Relaxed structures: P213 CoSi(100) on I4/mmm Ca4Sb2O(001)

5 cells of CoSi(100) on 4 of Ca4Sb2O(001), with [02-1] along [010]; the film is strained by −4.4% and −4.4% in the plane and +4.3% along its normal. The learned potential PET-MAD placed the film on the substrate, for up to three pairs of terminations. DFT then relaxed up to 6 Å on each side of the interface, with the rest of the substrate held and the rest of the film rigid, and the same atoms of each slab alone.

The interface (48 Ca, 60 Co, 12 O, 24 Sb and 60 Si atoms), relaxed in r2SCAN+rVV10:
204
Lattice="9.358 0 0 0 9.358 0 0 0 50.4" pbc="T T F"
Ca 0 0 7.305
Ca 4.679 0 7.305
Ca 0 4.679 7.305
Ca 4.679 4.679 7.305
Sb 2.336 2.341 7.541
Sb 7.015 2.341 7.541
Sb 2.336 7.02 7.541
Sb 7.015 7.02 7.541
Ca 0.001 2.338 9.831
Ca 4.68 2.338 9.831
O 0 4.677 9.774
Ca 2.338 4.676 9.831
O 4.679 4.677 9.774
Ca 7.017 4.676 9.831
Ca 0.001 7.017 9.831
Ca 4.68 7.017 9.831
O 0 9.356 9.774
Ca 2.338 9.355 9.831
O 4.679 9.356 9.774
Ca 7.017 9.355 9.831
Sb 2.339 2.339 12.098
Sb 7.019 2.339 12.098
Sb 2.339 7.019 12.098
Sb 7.019 7.019 12.098
Ca 0 0 12.52
Ca 4.679 0 12.52
Ca 0 4.679 12.52
Ca 4.679 4.679 12.52
Ca 2.339 2.339 15.274
Ca 7.019 2.339 15.274
Ca 2.339 7.019 15.274
Ca 7.019 7.019 15.274
Sb 0 0 15.696
Sb 4.679 0 15.696
Sb 0 4.679 15.696
Sb 4.679 4.679 15.696
Ca 2.339 0 17.961
Ca 7.019 0 17.961
Ca 0 2.339 17.961
O 2.339 2.339 17.961
Ca 4.679 2.339 17.961
O 7.019 2.339 17.961
Ca 2.339 4.679 17.961
Ca 7.019 4.679 17.961
Ca 0 7.019 17.961
O 2.339 7.019 17.961
Ca 4.679 7.019 17.961
O 7.019 7.019 17.961
Sb 0 0 20.225
Sb 4.679 0 20.225
Sb 0 4.679 20.225
Sb 4.679 4.679 20.225
Ca 2.339 2.339 20.647
Ca 7.019 2.339 20.647
Ca 2.339 7.019 20.647
Ca 7.019 7.019 20.647
Ca 0 0 23.401
Ca 4.679 0 23.401
Ca 0 4.679 23.401
Ca 4.679 4.679 23.401
Sb 2.339 2.339 23.823
Sb 7.019 2.339 23.823
Sb 2.339 7.019 23.823
Sb 7.019 7.019 23.823
O 0.011 4.664 25.864
O 0.008 9.339 25.945
Ca 2.326 0.015 26.048
O 4.681 0.009 26.02
Ca 0.001 2.329 26
Ca 2.31 4.684 25.995
O 4.66 4.7 26.012
Ca 4.683 7.036 26.006
Ca 4.729 2.357 26.059
Ca 7.046 4.666 26.059
Ca 9.333 6.99 26.055
Ca 7.043 9.334 26.057
Sb 7.157 2.28 28.308
Sb 2.447 2.442 28.314
Sb 2.185 7.092 28.343
Sb 6.985 6.872 28.361
Ca 4.56 4.914 28.54
Ca 4.709 0.052 28.595
Ca 9.31 9.31 28.727
Ca 0.069 4.43 28.791
Co 8.351 1.842 30.813
Co 2.847 3.662 30.787
Co 6.595 5.648 30.848
Si 1.24 2.012 30.886
Co 1.005 7.44 30.895
Si 3.233 7.692 30.92
Si 6.863 0.179 31.015
Si 5.088 3.899 31.062
Si 8.783 5.866 31.091
Co 4.681 9.351 31.153
Si 7.449 3.703 31.619
Si 3.663 1.821 31.699
Si 1.863 5.508 31.655
Si 5.57 7.426 31.694
Si 9.311 9.297 31.688
Co 0.364 3.877 31.846
Co 2.209 0.152 31.9
Co 4.096 5.753 31.874
Co 5.962 2.026 31.972
Co 7.834 7.67 31.957
Co 0.486 1.609 33.148
Co 2.385 7.211 33.141
Si 7.659 1.446 33.224
Si 2.021 3.312 33.208
Co 4.223 3.478 33.17
Si 5.785 5.2 33.213
Co 7.987 5.351 33.169
Si 0.195 7.072 33.227
Si 3.907 8.931 33.264
Co 6.138 9.092 33.263
Co 2.892 1.469 34.147
Si 5.186 1.654 34.101
Co 6.64 3.346 34.145
Si 8.933 3.519 34.056
Co 1.034 5.197 34.132
Si 3.315 5.391 34.064
Co 4.772 7.061 34.145
Si 7.076 7.263 34.103
Si 1.457 9.134 34.066
Co 8.54 8.952 34.151
Si 6.834 0.13 35.524
Co 8.362 1.843 35.458
Si 1.211 2.001 35.518
Co 2.743 3.711 35.455
Si 4.956 3.873 35.521
Co 6.489 5.58 35.459
Si 8.707 5.74 35.517
Co 0.876 7.452 35.463
Si 3.084 7.609 35.516
Co 4.611 9.318 35.471
Co 2.204 0.113 36.419
Si 3.656 1.798 36.362
Co 5.947 1.985 36.419
Si 7.399 3.67 36.362
Co 0.333 3.857 36.419
Si 1.784 5.541 36.362
Co 4.076 5.728 36.419
Si 5.528 7.413 36.362
Co 7.819 7.6 36.419
Si 9.271 9.284 36.362
Co 0.489 1.599 37.741
Co 4.233 3.471 37.741
Co 7.976 5.343 37.741
Co 2.361 7.214 37.741
Co 6.104 9.086 37.741
Si 7.629 1.45 37.803
Si 2.014 3.321 37.803
Si 5.758 5.193 37.803
Si 0.143 7.065 37.803
Si 3.886 8.936 37.803
Si 5.195 1.653 38.634
Si 8.938 3.525 38.634
Si 3.323 5.396 38.634
Si 7.066 7.268 38.634
Si 1.452 9.14 38.634
Co 2.908 1.457 38.682
Co 6.651 3.329 38.682
Co 1.036 5.2 38.682
Co 4.78 7.072 38.682
Co 8.523 8.944 38.682
Co 8.355 1.845 39.977
Co 2.74 3.717 39.977
Co 6.484 5.588 39.977
Co 0.869 7.46 39.977
Co 4.612 9.332 39.977
Si 6.832 0.128 40.054
Si 1.217 1.999 40.054
Si 4.961 3.871 40.054
Si 8.704 5.742 40.054
Si 3.089 7.614 40.054
Co 2.194 0.114 40.895
Si 3.648 1.785 40.922
Co 5.937 1.986 40.895
Si 7.391 3.657 40.922
Co 0.322 3.857 40.895
Si 1.776 5.528 40.922
Co 4.065 5.729 40.895
Si 5.52 7.4 40.922
Co 7.809 7.6 40.895
Si 9.263 9.271 40.922
Co 0.475 1.642 42.191
Co 4.218 3.514 42.191
Co 7.961 5.385 42.191
Co 2.347 7.257 42.191
Co 6.09 9.128 42.191
Si 7.611 1.47 42.427
Si 1.996 3.342 42.427
Si 5.74 5.213 42.427
Si 0.125 7.085 42.427
Si 3.868 8.957 42.427
Co 2.89 1.44 43.095
Co 6.634 3.312 43.095
Co 1.019 5.183 43.095
Co 4.762 7.055 43.095
Co 8.505 8.926 43.095
Si 5.126 1.651 43.175
Si 8.87 3.523 43.175
Si 3.255 5.394 43.175
Si 6.998 7.266 43.175
Si 1.383 9.137 43.175

The strained slab of P213 CoSi(100) alone (60 Co and 60 Si atoms), relaxed in r2SCAN+rVV10:
120
Lattice="9.358 0 0 0 9.358 0 0 0 25.6" pbc="T T F"
Si 6.915 0.183 6.678
Co 8.43 1.841 6.734
Si 1.3 2.054 6.678
Co 2.815 3.713 6.733
Si 5.043 3.926 6.677
Co 6.558 5.585 6.733
Si 8.786 5.797 6.678
Co 0.944 7.456 6.733
Si 3.172 7.669 6.678
Co 4.687 9.328 6.734
Si 3.699 1.817 7.419
Si 7.441 3.688 7.42
Si 1.827 5.56 7.421
Si 5.57 7.431 7.421
Si 9.313 9.303 7.42
Co 2.224 0.155 7.634
Co 5.967 2.026 7.634
Co 0.352 3.898 7.634
Co 4.095 5.769 7.634
Co 7.839 7.641 7.634
Si 7.681 1.444 8.932
Co 0.536 1.606 8.919
Si 2.067 3.315 8.931
Co 4.279 3.477 8.919
Si 5.81 5.187 8.931
Co 8.022 5.349 8.919
Si 0.195 7.058 8.932
Co 2.408 7.221 8.919
Si 3.938 8.93 8.932
Co 6.151 9.092 8.919
Si 5.221 1.643 9.799
Si 8.964 3.515 9.799
Si 3.349 5.386 9.799
Si 7.093 7.258 9.799
Si 1.478 9.129 9.799
Co 2.93 1.457 9.862
Co 6.673 3.328 9.862
Co 1.058 5.2 9.862
Co 4.802 7.071 9.862
Co 8.545 8.943 9.862
Si 6.849 0.123 11.233
Co 8.379 1.833 11.179
Si 1.235 1.994 11.233
Co 2.764 3.704 11.178
Si 4.978 3.866 11.233
Co 6.507 5.576 11.178
Si 8.721 5.737 11.233
Co 0.892 7.447 11.178
Si 3.106 7.609 11.233
Co 4.635 9.319 11.179
Co 2.226 0.11 12.136
Si 3.678 1.794 12.08
Co 5.969 1.981 12.136
Si 7.421 3.666 12.08
Co 0.354 3.853 12.136
Si 1.806 5.537 12.08
Co 4.098 5.724 12.136
Si 5.549 7.409 12.08
Co 7.841 7.596 12.136
Si 9.292 9.28 12.08
Si 7.651 1.446 13.521
Co 0.511 1.595 13.458
Si 2.036 3.318 13.521
Co 4.254 3.467 13.458
Si 5.779 5.189 13.521
Co 7.997 5.339 13.458
Si 0.164 7.061 13.521
Co 2.383 7.21 13.458
Si 3.908 8.932 13.521
Co 6.126 9.082 13.458
Co 2.93 1.453 14.4
Si 5.216 1.649 14.352
Co 6.673 3.325 14.4
Si 8.96 3.521 14.352
Co 1.058 5.197 14.4
Si 3.345 5.393 14.352
Co 4.801 7.068 14.4
Si 7.088 7.264 14.352
Co 8.544 8.94 14.4
Si 1.473 9.136 14.352
Co 8.377 1.841 15.694
Co 2.762 3.713 15.694
Co 6.505 5.584 15.694
Co 0.89 7.456 15.694
Co 4.634 9.328 15.694
Si 6.854 0.124 15.771
Si 1.239 1.995 15.771
Si 4.982 3.867 15.771
Si 8.726 5.738 15.771
Si 3.111 7.61 15.771
Co 2.215 0.11 16.613
Si 3.67 1.781 16.64
Co 5.959 1.982 16.613
Si 7.413 3.653 16.64
Co 0.344 3.853 16.613
Si 1.798 5.524 16.64
Co 4.087 5.725 16.613
Si 5.541 7.396 16.64
Co 7.83 7.596 16.613
Si 9.284 9.268 16.64
Co 0.497 1.638 17.909
Co 4.24 3.51 17.909
Co 7.983 5.381 17.909
Co 2.368 7.253 17.909
Co 6.111 9.124 17.909
Si 7.633 1.466 18.144
Si 2.018 3.338 18.144
Si 5.761 5.209 18.144
Si 0.146 7.081 18.144
Si 3.89 8.953 18.144
Co 2.912 1.436 18.813
Co 6.655 3.308 18.813
Co 1.04 5.179 18.813
Co 4.784 7.051 18.813
Co 8.527 8.922 18.813
Si 5.148 1.647 18.892
Si 8.891 3.519 18.892
Si 3.276 5.39 18.892
Si 7.019 7.262 18.892
Si 1.405 9.134 18.892
